Relaxed point defects in InAl4N5 (Cmc21)

Each is one defect in a periodic cell, named by the atoms that it adds and removes. Nearby atoms may have rearranged, and its site needn't be the most stable one. Unless it was free, the lattice is the bulk crystal's, which may come from another functional.

One interstitial N atom (Al32In8N41, charge -3), loosely relaxed in r2SCAN:
81
Lattice="-8.021 -2.7528 5.1072 8.021 2.7528 5.1072 -8.021 8.2585 0" pbc="T T T"
N -1.857 4.68 1.844
N -3.23 1.873 1.877
N -4.828 4.625 1.899
N -9.821 7.412 1.853
N -6.193 7.387 1.917
N -3.21 7.394 1.947
N -0.008 1.588 2.057
N -7.995 4.454 2.143
Al -1.713 0.908 2.518
Al -3.29 3.672 2.528
In -0.092 3.7 2.505
In -8.017 6.537 2.544
Al -4.763 0.937 2.574
Al 1.666 0.879 2.569
Al -6.337 3.661 2.566
Al -4.739 6.414 2.565
Al -1.701 6.397 2.597
Al -11.261 6.467 2.565
N -1.817 0.79 4.355
N -6.224 3.609 4.448
N -3.271 3.661 4.402
N -6.08 -1.961 4.524
N -4.791 0.894 4.487
N 1.79 0.85 4.464
N -12.784 3.619 4.482
N 3.153 3.605 4.536
N -9.804 3.675 4.501
N -1.82 6.296 4.469
N -11.203 6.398 4.487
N -4.801 6.396 4.48
N 1.837 6.365 4.452
N -3.207 9.142 4.476
N 0.057 3.939 4.607
N -8.026 1.132 4.662
N -7.996 6.648 4.723
N 0.021 9.409 4.702
In -7.979 -1.027 4.927
Al 4.734 4.584 5.042
Al -4.712 -0.882 5.147
Al -6.315 1.837 5.108
Al 3.256 1.822 5.131
Al -9.722 1.866 5.062
Al -14.298 4.571 5.145
Al -11.277 4.612 5.136
Al -4.745 4.575 5.093
Al 1.689 4.613 5.132
In -0.021 7.246 5.058
Al -3.237 7.324 5.119
Al 3.307 7.321 5.08
Al -9.71 7.377 5.11
Al -6.293 7.363 5.14
Al -1.7 10.139 5.081
In -0.036 1.788 5.218
In -7.991 4.537 5.154
Al -3.125 1.904 5.261
Al -1.7 4.408 5.28
N -1.637 2.675 6.327
N -6.338 1.886 6.989
N 3.259 1.878 7.047
N -4.789 4.58 7.006
N 1.774 4.658 7.019
N -6.117 7.343 7.009
N -9.86 7.47 6.979
N -3.212 7.453 7.043
N -4.86 -0.93 7.063
N -1.881 4.945 7.105
N -3.558 1.724 7.169
N -8.018 4.419 7.312
Al -1.742 1.102 7.543
N 0.203 1.397 7.502
Al -3.139 3.569 7.537
In -0.104 3.687 7.574
In -8.022 6.611 7.633
Al -4.96 0.842 7.731
Al -6.301 3.634 7.673
Al -4.673 6.359 7.653
Al -11.292 6.465 7.666
Al -1.681 6.571 7.733
Al 1.865 0.814 7.751
N -1.837 0.861 9.508
N -3.188 3.633 9.541

One interstitial N atom (Al32In8N41, charge +2, atomic moments summing to 0.7 μB), loosely relaxed in r2SCAN:
81
Lattice="-8.021 -2.7528 5.1072 8.021 2.7528 5.1072 -8.021 8.2585 0" pbc="T T T"
N -3.33 1.856 1.922
N -0.475 1.904 1.923
N -4.814 4.587 1.912
N -1.876 4.674 1.88
N -6.149 7.333 1.899
N -9.844 7.391 1.906
N -3.212 7.379 1.925
N -8.026 4.372 2.155
N 0.293 1.14 2.44
In -8.008 6.487 2.545
Al -2.013 0.8 2.631
Al -4.84 0.901 2.567
Al -3.301 3.65 2.56
Al -6.326 3.657 2.568
In -0.014 4.077 2.568
Al -4.705 6.346 2.558
Al -11.29 6.38 2.563
Al -1.729 6.433 2.567
Al -5.924 8.962 2.694
N -9.839 3.602 4.446
N -6.199 3.597 4.447
N -1.806 6.34 4.443
N 1.817 6.336 4.441
N -6.186 -1.922 4.475
N -1.813 0.847 4.469
N 1.872 0.82 4.527
N -4.815 0.868 4.485
N -12.822 3.622 4.477
N -3.213 3.619 4.472
N 3.208 3.619 4.479
N -11.218 6.383 4.48
N -4.792 6.375 4.475
N -3.186 9.135 4.481
In -8.017 -0.943 4.713
N -8.025 1.172 4.685
N -0.003 3.844 4.692
N -8.003 6.635 4.708
N 0.013 9.385 4.73
Al -4.727 -0.928 5.112
In 0.022 1.735 5.133
Al -3.284 1.838 5.125
Al 3.319 1.844 5.148
Al -9.75 1.858 5.102
Al -6.305 1.854 5.107
In -8.02 4.503 5.076
Al -14.32 4.575 5.127
Al -11.289 4.58 5.104
Al -4.746 4.576 5.105
Al -1.728 4.593 5.116
Al 1.714 4.593 5.118
Al 4.726 4.589 5.105
Al -9.705 7.33 5.125
Al -3.255 7.327 5.11
In 0.005 7.253 5.098
Al 3.27 7.326 5.1
Al -1.685 10.093 5.133
Al -6.298 7.3 5.156
N -4.724 -0.898 7.041
N -6.168 1.898 6.992
N -3.206 1.853 7.035
N -4.796 4.615 7.023
N -1.844 4.665 6.988
N 1.784 4.66 6.991
N -9.777 7.396 7.002
N -6.193 7.379 7.023
N -3.21 7.361 7.025
N 3.219 1.855 7.054
N 0.013 1.625 7.325
N -8.015 4.324 7.257
In -0.032 3.817 7.587
Al -4.734 0.901 7.676
Al -1.725 0.876 7.662
Al 1.746 0.861 7.675
Al -6.278 3.676 7.671
Al -3.271 3.659 7.658
Al -11.192 6.414 7.668
Al -4.731 6.402 7.668
Al -1.709 6.414 7.674
In -7.988 6.457 7.667
N -1.838 0.833 9.565
N -3.209 3.621 9.577

One interstitial N atom (Al32In8N41, charge -2, atomic moments summing to 0.8 μB), loosely relaxed in r2SCAN:
81
Lattice="-8.021 -2.7528 5.1072 8.021 2.7528 5.1072 -8.021 8.2585 0" pbc="T T T"
N -9.811 7.408 1.845
N -3.22 1.875 1.877
N -4.825 4.626 1.901
N -1.842 4.674 1.863
N -6.191 7.396 1.908
N -3.203 7.393 1.942
N 0 1.595 2.078
N -7.993 4.448 2.153
Al -1.706 0.901 2.509
Al -3.288 3.676 2.525
In -8.009 6.536 2.546
Al -4.753 0.934 2.565
Al 1.682 0.884 2.569
Al -6.329 3.662 2.574
In -0.088 3.697 2.551
Al -4.739 6.419 2.56
Al -1.699 6.4 2.591
Al -11.252 6.459 2.554
N -1.817 0.784 4.345
N -3.27 3.662 4.405
N -6.109 -1.943 4.507
N 1.806 0.848 4.457
N -4.793 0.895 4.482
N -12.797 3.624 4.48
N -6.219 3.604 4.459
N 3.164 3.612 4.521
N -9.811 3.66 4.494
N -1.813 6.301 4.466
N 1.823 6.347 4.457
N -11.208 6.393 4.481
N -4.8 6.397 4.477
N -3.199 9.142 4.468
N -8.025 1.138 4.677
N 0.015 3.877 4.701
N -7.997 6.646 4.724
N 0.021 9.407 4.691
In -7.98 -1 4.977
Al 4.743 4.588 5.049
Al -4.715 -0.89 5.134
Al -6.318 1.838 5.122
Al 3.267 1.822 5.124
Al -9.72 1.865 5.083
In -7.998 4.531 5.138
Al -14.305 4.582 5.137
Al -11.28 4.605 5.13
Al -4.751 4.583 5.094
Al 1.684 4.6 5.148
Al -3.24 7.327 5.112
In -0.015 7.255 5.074
Al 3.289 7.326 5.085
Al -9.713 7.367 5.104
Al -6.291 7.362 5.136
Al -1.692 10.135 5.075
In -0.04 1.73 5.197
Al -3.173 1.879 5.18
Al -1.735 4.461 5.252
N -1.775 2.564 6.387
N -6.329 1.876 7.015
N 3.271 1.879 7.04
N -4.793 4.601 7.014
N 1.79 4.662 7.025
N -6.135 7.368 7.009
N -3.206 7.435 7.039
N -9.845 7.471 6.98
N -4.842 -0.917 7.052
N -3.557 1.799 7.126
N -1.834 4.901 7.089
N -8.015 4.407 7.302
N 0.219 1.498 7.42
Al -1.701 1.056 7.572
Al -3.175 3.627 7.58
In -0.078 3.706 7.602
In -8.014 6.574 7.626
Al -4.932 0.846 7.724
Al 1.858 0.842 7.735
Al -6.302 3.636 7.679
Al -4.694 6.384 7.656
Al -11.283 6.46 7.66
Al -1.677 6.549 7.727
N -1.818 0.87 9.5
N -3.193 3.641 9.551

One interstitial Al atom (Al33In8N40, charge +3), loosely relaxed in r2SCAN:
81
Lattice="-8.021 -2.7528 5.1072 8.021 2.7528 5.1072 -8.021 8.2585 0" pbc="T T T"
N -3.183 1.879 1.916
N -4.757 4.622 1.94
N -1.653 4.663 1.866
N -9.863 7.401 1.877
N -6.177 7.394 1.875
N -3.22 7.38 1.943
N 0.009 1.511 2.115
N -8.004 4.403 2.248
Al -4.706 0.896 2.532
Al -3.228 3.666 2.55
In -8.02 6.598 2.467
Al -1.715 0.868 2.563
Al 1.737 0.866 2.561
Al -6.27 3.665 2.582
Al -11.294 6.412 2.552
Al -4.753 6.423 2.567
Al -1.777 6.461 2.649
In 0.008 3.418 2.86
N -1.787 0.872 4.449
N 1.822 0.865 4.445
N -6.197 -1.889 4.469
N -4.718 0.846 4.452
N -12.817 3.634 4.479
N -9.814 3.592 4.499
N -6.197 3.596 4.488
N -3.182 3.655 4.473
N 3.176 3.65 4.466
N -11.211 6.378 4.479
N -4.808 6.391 4.486
N -1.802 6.36 4.495
N 1.78 6.364 4.498
N -3.215 9.146 4.473
N -8.012 6.758 4.669
N 0.001 9.384 4.68
N -8.016 1.266 4.781
In -8.007 4.707 4.821
N 0.002 3.852 4.883
Al -9.871 1.792 4.958
Al -6.161 1.797 4.965
In -8.02 -0.984 5.072
Al -4.725 -0.944 5.114
Al -3.222 1.847 5.102
Al 3.27 1.84 5.103
Al -14.324 4.606 5.104
Al -11.292 4.595 5.129
Al -4.732 4.605 5.118
Al 4.731 4.565 5.108
Al -9.743 7.38 5.119
Al -6.283 7.384 5.126
Al -3.277 7.359 5.128
Al 3.241 7.359 5.129
Al -1.717 10.111 5.105
In 0.021 1.647 5.229
Al -1.716 4.615 5.187
Al 1.72 4.612 5.186
In -0.014 7.296 5.168
Al -8.025 2.561 6.296
N -4.82 -0.871 7.028
N -6.366 1.915 6.973
N -3.249 1.863 7.022
N 3.208 1.861 7.023
N -4.805 4.621 7.037
N -9.833 7.407 7.002
N -6.209 7.401 7.011
N -3.207 7.368 7.044
N -8.02 4.243 7.143
N -1.823 4.659 7.071
N 1.846 4.664 7.065
N -0.008 1.626 7.365
Al -3.29 3.652 7.645
In 0.014 3.76 7.61
In -8.023 6.489 7.616
Al -4.781 0.913 7.652
Al -1.733 0.895 7.704
Al 1.721 0.897 7.707
Al -11.297 6.439 7.669
Al -4.743 6.429 7.669
Al -1.717 6.418 7.694
Al -6.25 3.708 7.757
N -1.826 0.863 9.571
N -3.297 3.598 9.562

One interstitial Al atom (Al33In8N40, charge +2, atomic moments summing to 0.7 μB), loosely relaxed in r2SCAN:
81
Lattice="-8.021 -2.7528 5.1072 8.021 2.7528 5.1072 -8.021 8.2585 0" pbc="T T T"
N -1.847 4.753 1.775
N -3.181 1.878 1.916
N -4.783 4.63 1.907
N -9.861 7.376 1.882
N -6.188 7.374 1.877
N -3.239 7.418 1.925
N 0.009 1.407 2.135
N -8.016 4.394 2.176
Al -4.707 0.906 2.537
Al -6.285 3.693 2.546
Al -3.245 3.685 2.522
Al -11.304 6.416 2.549
Al -4.751 6.419 2.545
In -8.024 6.549 2.501
Al -1.727 0.84 2.566
Al 1.746 0.839 2.567
Al -1.808 6.456 2.605
In 0.01 3.281 3.02
N -4.729 0.869 4.444
N -9.864 3.658 4.417
N -6.165 3.657 4.414
N -6.208 -1.88 4.494
N 1.823 0.845 4.458
N -1.785 0.851 4.457
N -12.836 3.646 4.465
N -3.17 3.654 4.461
N 3.187 3.652 4.463
N -11.237 6.401 4.474
N -4.795 6.405 4.464
N -1.811 6.353 4.465
N 1.795 6.352 4.464
N -3.213 9.163 4.467
N -8.016 6.691 4.699
N -0.004 9.379 4.664
N -8.013 1.313 4.822
In -8.015 4.602 4.885
Al -9.881 1.889 4.961
Al -6.146 1.89 4.964
N 0.009 3.792 5.049
In -8.021 -0.928 5.116
Al -4.739 -0.915 5.118
Al -3.219 1.847 5.104
Al 3.268 1.844 5.105
Al -14.341 4.607 5.109
Al -11.312 4.617 5.108
Al -4.72 4.621 5.093
Al 4.74 4.587 5.105
In -0.008 7.278 5.115
Al -9.743 7.354 5.121
Al -6.288 7.352 5.124
Al -3.275 7.369 5.104
Al 3.245 7.363 5.108
Al -1.709 10.115 5.112
Al -1.709 4.613 5.19
Al 1.727 4.611 5.192
In 0.019 1.584 5.296
Al -8.018 2.324 6.532
N -6.164 2 6.885
N -4.824 -0.863 7.036
N -3.195 1.865 7.025
N 3.199 1.866 7.027
N -4.784 4.656 7.016
N -9.825 7.41 7.008
N -6.218 7.406 7.012
N -3.225 7.39 7.011
N -8.02 4.171 7.136
N -1.832 4.683 7.07
N 1.86 4.68 7.07
N 0.005 1.625 7.416
Al -4.76 0.94 7.635
Al -3.281 3.662 7.637
In 0.013 3.779 7.595
In -8.023 6.464 7.604
Al -1.713 0.897 7.731
Al 1.723 0.898 7.735
Al -6.215 3.703 7.711
Al -4.74 6.444 7.658
Al -11.3 6.454 7.666
Al -1.727 6.451 7.654
N -3.277 3.618 9.544
N -1.813 0.872 9.594

One interstitial In atom (Al32In9N40, charge +3), loosely relaxed in r2SCAN:
81
Lattice="-8.021 -2.7528 5.1072 8.021 2.7528 5.1072 -8.021 8.2585 0" pbc="T T T"
Al -4.765 4.639 0.128
N -9.843 7.42 1.868
N -6.226 7.416 1.878
N -3.222 7.373 1.893
N -4.857 4.653 2.024
N -1.773 4.673 1.987
N 0.027 1.624 2.129
N -8.047 4.391 2.119
N -3.198 1.849 2.347
In 0.068 3.719 2.518
Al -11.266 6.394 2.525
In -8.024 6.501 2.519
Al -4.77 6.483 2.548
Al -1.716 6.456 2.549
Al -1.579 0.827 2.643
Al -4.84 0.852 2.582
Al 1.713 0.899 2.555
Al -6.382 3.689 2.59
Al -3.277 3.762 2.568
N -6.242 -1.97 4.401
N 1.834 0.895 4.438
N -9.864 3.531 4.423
N -6.284 3.652 4.443
N -11.176 6.34 4.433
N 1.871 6.32 4.413
N -1.796 6.444 4.409
N -4.819 6.469 4.447
N -1.712 0.806 4.479
N -12.843 3.609 4.473
N -3.228 9.168 4.464
N -4.852 0.838 4.616
Al -3.197 1.821 4.647
N -3.222 3.732 4.606
N -8.068 1.11 4.749
N 0.059 3.887 4.666
N -8.015 6.657 4.687
N -0.01 9.402 4.677
N 3.269 3.709 4.915
Al -4.743 -1.135 4.98
Al -6.438 1.93 5.029
In -8.12 4.564 5.042
Al -4.904 4.715 4.983
Al -1.55 4.731 4.984
In -8.003 -1.027 5.075
In 0.043 1.782 5.125
Al 3.282 1.844 5.143
Al -11.289 4.548 5.086
Al -14.357 4.574 5.112
Al -9.709 7.332 5.14
In 0.009 7.32 5.071
Al -6.325 7.399 5.103
Al -3.271 7.376 5.094
Al -1.713 10.102 5.096
Al -9.749 1.829 5.195
Al 1.656 4.593 5.297
Al 4.884 4.498 5.562
Al -4.738 0.792 6.587
Al -3.214 3.742 6.59
N -3.185 1.863 6.843
N -4.807 -0.98 6.9
N -4.836 4.614 6.939
N -1.738 4.707 6.866
N -6.151 1.953 6.951
N -9.862 7.419 7.012
N -6.205 7.386 6.977
N -3.216 7.356 7.009
N 3.203 1.831 7.09
N -8.066 4.419 7.204
N 1.74 4.658 7.159
N -0.018 1.612 7.281
Al -6.421 3.747 7.575
Al -1.719 6.401 7.647
In -8.031 6.532 7.622
Al -1.711 0.89 7.683
Al 1.687 0.859 7.655
In -0.097 3.711 7.702
Al -11.296 6.415 7.652
Al -4.746 6.419 7.652
In -4.361 2.448 8.582
N -1.854 0.882 9.596
N -3.251 3.536 10.022

One interstitial In atom (Al32In9N40, charge +1), loosely relaxed in r2SCAN:
81
Lattice="-8.021 -2.7528 5.1072 8.021 2.7528 5.1072 -8.021 8.2585 0" pbc="T T T"
N -9.844 7.31 1.838
N -3.277 1.902 1.886
N -4.791 4.635 1.918
N -6.194 7.343 1.853
N -3.217 7.392 1.899
N -1.842 4.685 1.967
N -0.009 1.552 2.198
N -8.022 4.347 2.158
Al -1.848 0.821 2.398
Al 1.825 0.851 2.42
Al -4.777 0.92 2.55
Al -11.31 6.403 2.548
In -8.019 6.475 2.484
Al -1.703 6.462 2.548
Al -6.282 3.701 2.561
Al -3.28 3.674 2.557
In -0.003 3.738 2.567
Al -4.73 6.417 2.551
N -2.152 0.593 4.208
N -5.981 8.942 4.291
In -0.006 0.985 4.425
N -9.839 3.589 4.438
N -1.858 6.541 4.409
N -6.178 -1.94 4.514
N -4.917 0.891 4.47
N -12.827 3.62 4.45
N -6.213 3.603 4.453
N -3.195 3.631 4.487
N 3.167 3.651 4.473
N -11.281 6.304 4.458
N -4.772 6.33 4.473
N 1.861 6.419 4.453
N -3.224 9.178 4.451
N -0.05 4.282 4.641
N -8.026 6.721 4.681
N 0.006 9.386 4.676
In -8.028 -1.004 5.029
N -8.035 1.193 4.974
Al -3.336 1.772 5.03
Al -1.787 4.839 4.997
Al -4.746 -0.919 5.078
Al 3.26 1.851 5.092
In -8.03 4.534 5.064
Al -14.329 4.563 5.096
Al -11.319 4.556 5.096
Al -4.749 4.563 5.119
Al 4.698 4.605 5.104
Al 1.688 4.675 5.109
Al -9.84 7.273 5.114
Al -6.227 7.286 5.127
In 0.023 7.256 5.075
Al -3.313 7.414 5.095
Al 3.291 7.364 5.107
Al -1.707 10.054 5.102
Al -9.766 1.875 5.214
Al -6.307 1.891 5.24
In -0.818 2.687 5.961
N -4.758 -0.85 6.982
N -3.157 1.875 7.006
N 3.191 1.874 7.025
N -4.804 4.627 7.025
N -1.773 4.618 6.966
N 1.824 4.701 6.997
N -9.822 7.436 7.001
N -3.227 7.358 7.011
N -6.211 7.454 6.999
N -6.174 1.924 7.078
N -8.009 4.386 7.223
In -8.01 6.499 7.627
Al -4.74 0.917 7.672
Al 1.692 0.945 7.734
Al -6.311 3.679 7.699
Al -3.282 3.687 7.673
Al -11.281 6.431 7.657
Al -4.761 6.431 7.655
Al -1.723 6.42 7.66
Al -1.71 0.869 7.814
N -0.01 1.802 7.788
In 0.133 4.046 8.019
N -3.19 3.648 9.58
N -1.884 0.813 9.668

One interstitial In atom (Al32In9N40, charge +2, atomic moments summing to 0.8 μB), loosely relaxed in r2SCAN:
81
Lattice="-8.021 -2.7528 5.1072 8.021 2.7528 5.1072 -8.021 8.2585 0" pbc="T T T"
N -6.185 7.342 1.843
N -3.264 1.89 1.922
N -4.799 4.625 1.917
N -9.844 7.354 1.893
N -3.216 7.39 1.896
N -1.842 4.684 1.956
N 0.02 1.553 2.205
N -8.023 4.36 2.162
Al 1.85 0.84 2.398
Al -4.791 0.911 2.522
Al -1.802 0.86 2.455
In -0.009 3.747 2.52
Al -11.307 6.402 2.546
Al -4.726 6.41 2.543
In -8.01 6.491 2.506
Al -1.699 6.466 2.534
Al -6.292 3.693 2.561
Al -3.284 3.678 2.556
N -2.013 0.753 4.344
N -5.926 8.938 4.282
N -4.93 0.872 4.443
N -12.826 3.625 4.449
N -9.839 3.595 4.437
N -1.825 6.53 4.402
N -6.191 -1.926 4.483
In 0.142 1.171 4.456
N -6.211 3.597 4.451
N -3.196 3.631 4.501
N 3.175 3.646 4.471
N -4.759 6.332 4.467
N -11.249 6.36 4.458
N 1.821 6.378 4.453
N -3.189 9.175 4.461
N -0.082 4.077 4.657
N -8.01 6.733 4.685
N 0.005 9.408 4.686
N -8.048 1.165 4.924
In -8.028 -1.012 5.038
Al -3.43 1.787 5.009
Al -1.773 4.84 4.99
Al -4.747 -0.925 5.07
Al 3.305 1.849 5.093
In -8.029 4.546 5.055
Al -14.327 4.571 5.088
Al -11.309 4.578 5.089
Al -4.759 4.571 5.124
Al 1.659 4.627 5.107
Al 4.694 4.61 5.129
Al -9.785 7.317 5.131
Al -6.224 7.278 5.123
In 0.026 7.297 5.093
Al -3.293 7.403 5.093
Al 3.262 7.354 5.108
Al -1.698 10.067 5.144
Al -9.773 1.879 5.196
Al -6.332 1.884 5.212
In -1.122 2.625 6.005
N -4.746 -0.849 6.973
N -3.15 1.886 7.002
N 3.191 1.867 7.014
N -4.819 4.629 7.031
N -1.793 4.62 6.967
N 1.815 4.693 6.985
N -9.818 7.419 7.013
N -6.206 7.444 6.991
N -3.218 7.361 7.01
N -6.177 1.918 7.057
N -8.011 4.386 7.212
In -8.002 6.492 7.632
Al -4.749 0.912 7.671
Al 1.687 0.93 7.699
N -0.052 1.736 7.663
Al -6.325 3.675 7.69
Al -3.314 3.711 7.703
Al -11.27 6.419 7.659
Al -4.758 6.434 7.653
Al -1.716 6.425 7.665
Al -1.731 0.809 7.859
In 0.126 3.98 7.951
N -3.211 3.647 9.595
N -1.88 0.824 9.695

N in place of one Al atom (Al31In8N41, charge +2), loosely relaxed in r2SCAN:
80
Lattice="-8.021 -2.7528 5.1072 8.021 2.7528 5.1072 -8.021 8.2585 0" pbc="T T T"
N -4.798 4.617 1.931
N -1.815 4.657 1.896
N -9.847 7.39 1.859
N -6.23 7.403 1.906
N -3.207 7.377 1.903
N -3.164 1.834 1.956
N -0.011 1.602 2.203
N -8.026 4.41 2.181
Al -4.749 0.92 2.541
In 0 3.756 2.518
Al -11.291 6.424 2.539
Al -4.76 6.417 2.54
In -8.062 6.52 2.523
Al -1.685 0.826 2.564
Al 1.72 0.905 2.555
Al -6.314 3.675 2.575
Al -3.254 3.655 2.551
Al -1.71 6.402 2.565
N 1.849 0.868 4.432
N -9.847 3.605 4.437
N -1.824 6.345 4.445
N -3.17 9.163 4.375
N -6.199 -1.895 4.456
N -4.808 0.9 4.467
N -12.832 3.644 4.471
N -6.241 3.644 4.464
N -3.185 3.577 4.482
N 3.221 3.655 4.481
N -11.271 6.393 4.46
N -4.85 6.396 4.47
N 1.804 6.367 4.451
N -1.733 0.562 4.61
N -8.02 1.129 4.718
N 0.002 3.889 4.696
N -0.001 9.398 4.668
N -8.317 6.863 4.797
In -8.025 -0.991 5.1
Al -4.751 -0.887 5.098
Al -9.729 1.849 5.123
In 0.085 1.81 5.091
Al -6.325 1.869 5.126
Al 3.312 1.86 5.08
In -8.08 4.524 5.096
Al -14.333 4.604 5.114
Al -11.289 4.586 5.096
Al -4.751 4.581 5.114
Al -1.704 4.595 5.126
Al 1.714 4.62 5.125
Al 4.774 4.582 5.102
In -0.009 7.268 5.094
Al 3.271 7.34 5.109
Al -3.264 7.356 5.075
Al -1.694 10.106 5.088
Al -3.3 1.792 5.152
Al -6.268 7.44 5.157
N -9.502 7.536 5.227
N -9.743 7.479 6.667
N -4.798 -0.863 7.013
N -6.203 1.912 7.005
N -3.209 1.87 7.034
N 3.222 1.871 7.006
N -4.805 4.624 7.03
N -1.809 4.662 7.005
N 1.824 4.676 7.01
N -6.206 7.421 7.003
N -3.217 7.386 7.002
N 0.028 1.643 7.236
N -8.03 4.389 7.245
Al -11.298 6.419 7.547
Al -1.674 0.985 7.623
In -7.987 6.485 7.635
Al -4.757 0.933 7.673
Al 1.723 0.922 7.679
Al -6.313 3.664 7.674
Al -3.265 3.683 7.667
In 0.01 3.774 7.655
Al -4.74 6.421 7.654
Al -1.715 6.416 7.663
N -1.8 0.829 9.492
N -3.207 3.632 9.59

N in place of one Al atom (Al31In8N41, charge +4), loosely relaxed in r2SCAN:
80
Lattice="-8.021 -2.7528 5.1072 8.021 2.7528 5.1072 -8.021 8.2585 0" pbc="T T T"
N -4.792 4.6 1.931
N -1.808 4.662 1.89
N -9.904 7.353 1.922
N -6.212 7.4 1.904
N -3.147 1.834 1.973
N 0.01 1.582 2.129
N -8.029 4.418 2.183
Al -1.673 0.819 2.546
Al -4.745 0.934 2.526
In 0 3.753 2.516
Al -4.755 6.389 2.544
In -8.061 6.519 2.482
Al 1.712 0.893 2.558
Al -6.313 3.685 2.58
Al -3.245 3.66 2.557
Al -1.702 6.405 2.557
N -13.785 6.204 4.344
N -12.038 6.166 4.313
N 1.832 0.863 4.427
N -9.888 3.66 4.43
N 1.786 6.34 4.444
N -1.805 6.355 4.433
N -3.168 9.156 4.383
N -4.788 0.962 4.469
N -3.176 3.603 4.482
N -6.252 3.671 4.465
N 3.228 3.674 4.488
N -4.822 6.389 4.455
N -1.68 0.578 4.628
N -8.005 1.152 4.712
N 0.001 3.886 4.697
N 0.012 9.445 4.697
N -8.29 6.913 4.786
Al 3.308 1.88 5.037
In -8.085 -0.934 5.083
Al -9.748 1.872 5.123
Al -6.322 1.917 5.133
Al -14.282 4.508 5.132
Al -11.425 4.488 5.094
In -8.092 4.515 5.105
Al -4.746 4.583 5.111
Al -1.704 4.612 5.127
Al 1.713 4.621 5.133
Al 4.775 4.587 5.127
Al -3.25 7.334 5.068
In 0 7.26 5.096
Al 3.262 7.263 5.117
Al -6.214 7.421 5.133
Al -1.707 10.093 5.126
Al -4.768 -0.7 5.231
Al -3.285 1.86 5.173
In 0.159 1.871 5.171
N -9.257 7.716 5.318
N -9.651 7.54 6.629
N 3.19 1.914 6.924
N -6.204 1.905 7.003
N -3.191 1.878 7.045
N -11.237 4.625 6.988
N -4.803 4.596 7.016
N -1.804 4.673 7.008
N 1.827 4.688 7.012
N -6.205 7.395 6.972
N -3.239 7.36 6.978
N -4.787 -0.835 7.073
N -8.028 4.396 7.239
N 0.062 1.635 7.341
Al 1.782 0.897 7.602
Al -11.343 6.372 7.599
Al -4.748 6.371 7.644
Al -3.405 9.137 7.567
Al -4.75 0.981 7.708
Al -1.676 1.013 7.669
Al -6.313 3.657 7.673
Al -3.259 3.695 7.672
In 0.015 3.818 7.659
Al -1.727 6.434 7.651
In -7.956 6.462 7.667
N -1.8 0.812 9.522
N -3.19 3.614 9.592
N -4.856 6.251 9.56

N in place of one Al atom (Al31In8N41, charge -2), loosely relaxed in r2SCAN:
80
Lattice="-8.021 -2.7528 5.1072 8.021 2.7528 5.1072 -8.021 8.2585 0" pbc="T T T"
N -3.18 1.896 1.907
N -4.816 4.616 1.921
N -1.813 4.666 1.901
N -9.822 7.426 1.884
N -6.216 7.403 1.898
N -3.21 7.37 1.93
N 0.02 1.607 2.112
N -8.049 4.391 2.142
Al -4.756 0.94 2.547
Al -1.696 0.923 2.545
N 3.18 1.916 2.534
In 0.017 3.724 2.506
Al -4.754 6.427 2.548
In -8.033 6.509 2.545
Al 1.7 0.898 2.63
Al -6.338 3.67 2.579
Al -3.265 3.672 2.564
Al -1.714 6.416 2.569
N -13.908 6.219 4.339
N -11.279 6.379 4.294
N -1.828 0.89 4.429
N -4.834 1.118 4.369
N -1.809 6.358 4.449
N 1.782 6.369 4.44
N 1.721 0.805 4.519
N -9.908 3.621 4.459
N -6.269 3.685 4.457
N -3.203 3.687 4.479
N 3.236 3.775 4.522
N -4.83 6.404 4.463
N -3.13 9.124 4.498
N -8.021 1.174 4.722
N 0.001 3.884 4.693
N -8.109 6.656 4.708
N 0.042 9.437 4.69
Al 3.261 1.878 4.84
In -7.79 -0.986 5.039
Al -3.326 1.84 5.073
In -0.034 1.766 5.128
Al -9.736 1.87 5.123
Al -6.29 1.892 5.101
In -8.099 4.538 5.089
Al -14.248 4.554 5.12
Al -11.432 4.633 5.101
Al -4.766 4.599 5.09
Al -1.696 4.613 5.122
Al 1.697 4.63 5.128
Al 4.804 4.612 5.116
N -12.632 6.242 5.086
Al -6.368 7.334 5.123
Al -3.272 7.345 5.088
In -0.013 7.306 5.078
Al 3.269 7.293 5.098
Al -9.856 7.397 5.084
Al -1.669 10.139 5.118
N 3.219 1.916 6.881
N -6.212 1.935 7.001
N -3.199 1.886 7.023
N -4.812 4.606 7.008
N -1.806 4.667 7.008
N 1.783 4.69 6.99
N -9.886 7.428 6.972
N -6.218 7.374 6.984
N -3.238 7.357 6.993
N 0.037 1.601 7.322
N -8.039 4.397 7.264
Al -3.31 9.206 7.518
Al 1.808 0.91 7.58
Al -3.264 3.674 7.647
Al -4.766 6.395 7.641
In -8.06 6.532 7.621
Al -1.712 0.909 7.689
Al -4.756 0.959 7.693
Al -6.332 3.671 7.666
In 0.013 3.755 7.668
Al -11.339 6.439 7.659
Al -1.735 6.425 7.683
N -4.822 6.272 9.537
N -1.736 0.885 9.571
N -3.195 3.646 9.571
